Relaxed structures: ZnS0.875Te0.125/ZnS0.5625Te0.4375 on GaAs(001)

Each layer is strained to the substrate's lattice, and an alloy is one quasirandom cell.

A superlattice of the two layers (S36Te12Zn48), relaxed in r2SCAN:
96
Lattice="7.9917 0 0 0 7.9917 0 0 0 32.7611" pbc="T T T"
Zn 0.185 4.005 0.543
Zn 0.024 0.019 0.623
Zn 3.798 3.858 0.634
Zn 3.996 0.128 0.709
S 1.991 0.018 1.982
S 6.02 0.021 1.965
Te 6.008 3.985 1.965
S 1.973 3.978 2.052
Zn 1.992 1.97 3.318
Zn 2.012 6.021 3.301
Zn 6.013 1.858 3.412
Zn 5.991 6.14 3.387
S 0.029 1.968 4.615
S 3.983 1.964 4.632
S 0.027 6.019 4.62
S 3.983 6.017 4.639
Zn 0.021 0.018 5.891
Zn 0.014 3.972 5.854
Zn 4.01 3.986 5.897
Zn 3.989 7.988 5.937
S 1.978 0.026 7.16
S 6.028 0.014 7.168
S 1.983 3.966 7.159
S 6.033 3.957 7.161
Zn 1.859 6.01 8.358
Zn 6.146 5.977 8.394
Zn 1.988 1.973 8.479
Zn 6.015 1.981 8.506
S 3.98 1.949 9.784
S 0.026 1.961 9.797
S 0.028 6.019 9.805
Te 3.985 6.014 9.804
Zn 0.131 3.979 11.026
Zn 3.853 3.824 11.148
Zn 0.021 0.012 11.176
Zn 4.001 0.137 11.298
S 1.979 0.024 12.538
S 6.028 0.028 12.549
S 1.964 3.964 12.493
Te 6.018 3.97 12.538
Zn 1.98 2.019 13.825
Zn 1.992 5.969 13.784
Zn 6.016 1.855 14.005
Zn 5.989 6.137 13.95
S 0.058 1.998 15.177
S 3.943 1.992 15.168
S 0.049 5.992 15.155
S 3.938 5.988 15.153
Zn 0.152 0.009 16.393
Zn 3.812 7.978 16.413
Zn 0.003 3.982 16.462
Zn 4 3.994 16.484
S 1.969 0.019 17.827
Te 5.994 0.012 17.826
S 1.982 3.977 17.757
S 6.014 3.973 17.804
Zn 1.897 5.969 19.015
Zn 1.977 2.027 19.111
Zn 6.14 5.836 19.228
Zn 5.985 2.141 19.307
S 0.065 2.031 20.498
S 3.904 2.032 20.51
S 0.094 5.966 20.521
Te 3.938 5.969 20.601
Zn 0.14 0.018 21.79
Zn 0.144 3.986 21.822
Zn 3.834 0.198 21.973
Zn 3.802 3.804 22.02
S 1.932 0.06 23.348
Te 6.04 0.082 23.355
S 1.914 3.937 23.36
Te 6.027 3.948 23.363
Zn 1.971 5.977 24.572
Zn 1.854 2.02 24.749
Zn 5.966 6.017 24.884
Zn 6.195 2.016 25.078
Te 3.935 2.033 26.358
S 0.116 2.057 26.37
Te 0.066 5.977 26.359
Te 3.887 5.96 26.375
Zn 0.152 0.186 27.74
Zn 3.797 0.013 27.942
Zn 0.035 3.855 27.91
Zn 3.968 3.978 28.088
Te 6.038 0.05 29.259
S 1.909 0.064 29.281
S 1.937 3.943 29.324
S 6.055 3.933 29.287
Zn 1.823 6.023 30.488
Zn 6.193 5.844 30.638
Zn 1.976 1.976 30.674
Zn 6.012 2.13 30.82
S 3.942 1.991 32.019
S 0.066 6.003 32.037
Te 3.956 5.997 31.96
S 0.055 2.005 32.055
